Relaxed structures from a DFT study of a free-standing (010) film of 6 cation layers cut from antipolar orthorhombic (Pbca) ZrO2; indexed on a 10.1 × 5.3 × 5.1 Å cell, with 2 × (O replaced by 2 F) on each face per 51 Å² cell

They can include metastable forms, forms that only their symmetry keeps from distorting, and reference structures, such as a clean host or a free molecule. Many lattices were held, and may come from another functional. Learned potentials proposed many of the starting structures, and made any amorphous part.

A film (8 F, 44 O and 24 Zr atoms), relaxed in r2SCAN+rVV10:
76
Lattice="5.0853 0 0 0 10.0684 0 0 0 29.5" pbc="T T F"
F 5.037 0.246 7.006
F 0.08 4.614 7.01
F 2.616 5.281 7.006
F 2.487 9.648 7.01
O 2.316 2.506 7.362
O 0.25 7.54 7.361
Zr 3.672 3.738 8.102
Zr 3.979 8.771 8.102
Zr 1.367 1.089 8.293
Zr 1.199 6.123 8.293
O 4.684 2.138 8.864
O 2.967 7.172 8.865
O 2.524 4.729 9.54
O 5.05 4.826 9.476
O 0.042 9.763 9.54
O 2.601 9.861 9.476
O 2.024 2.133 10.097
O 0.542 7.167 10.097
Zr 3.859 1.118 10.616
Zr 3.793 6.152 10.616
Zr 1.229 3.814 10.979
Zr 1.337 8.849 10.979
O 4.449 2.887 11.477
O 3.203 7.921 11.477
O 0.067 0.191 12.043
O 2.501 5.224 12.044
O 2.609 0.21 12.193
O 5.044 5.245 12.193
O 1.888 2.889 12.771
O 0.679 7.923 12.77
Zr 3.793 3.839 13.259
Zr 3.86 8.873 13.259
Zr 1.288 1.126 13.615
Zr 1.279 6.16 13.615
O 4.448 2.083 14.092
O 3.205 7.117 14.092
O 0.006 4.773 14.702
O 2.562 9.808 14.702
O 2.548 4.773 14.798
O 0.02 9.808 14.798
O 1.905 2.083 15.409
O 0.662 7.117 15.408
Zr 3.831 1.126 15.885
Zr 3.822 6.16 15.885
Zr 1.25 3.839 16.241
Zr 1.318 8.873 16.241
O 4.431 2.889 16.73
O 3.222 7.923 16.73
O 0.066 0.21 17.308
O 2.501 5.245 17.308
O 2.609 0.191 17.457
O 5.044 5.225 17.457
O 1.907 2.887 18.023
O 0.661 7.921 18.023
Zr 3.772 3.814 18.521
Zr 3.88 8.849 18.521
Zr 1.317 1.118 18.884
Zr 1.251 6.152 18.884
O 4.568 2.133 19.403
O 3.084 7.168 19.404
O 5.067 4.729 19.96
O 2.508 4.826 20.024
O 2.585 9.764 19.96
O 0.059 9.861 20.024
O 2.143 2.138 20.635
O 0.424 7.173 20.635
Zr 3.91 1.088 21.207
Zr 3.742 6.123 21.207
Zr 1.13 3.738 21.398
Zr 1.438 8.771 21.398
O 4.86 2.505 22.138
O 2.792 7.539 22.139
F 2.494 0.247 22.494
F 2.624 4.612 22.49
F 0.074 5.283 22.494
F 5.029 9.645 22.489
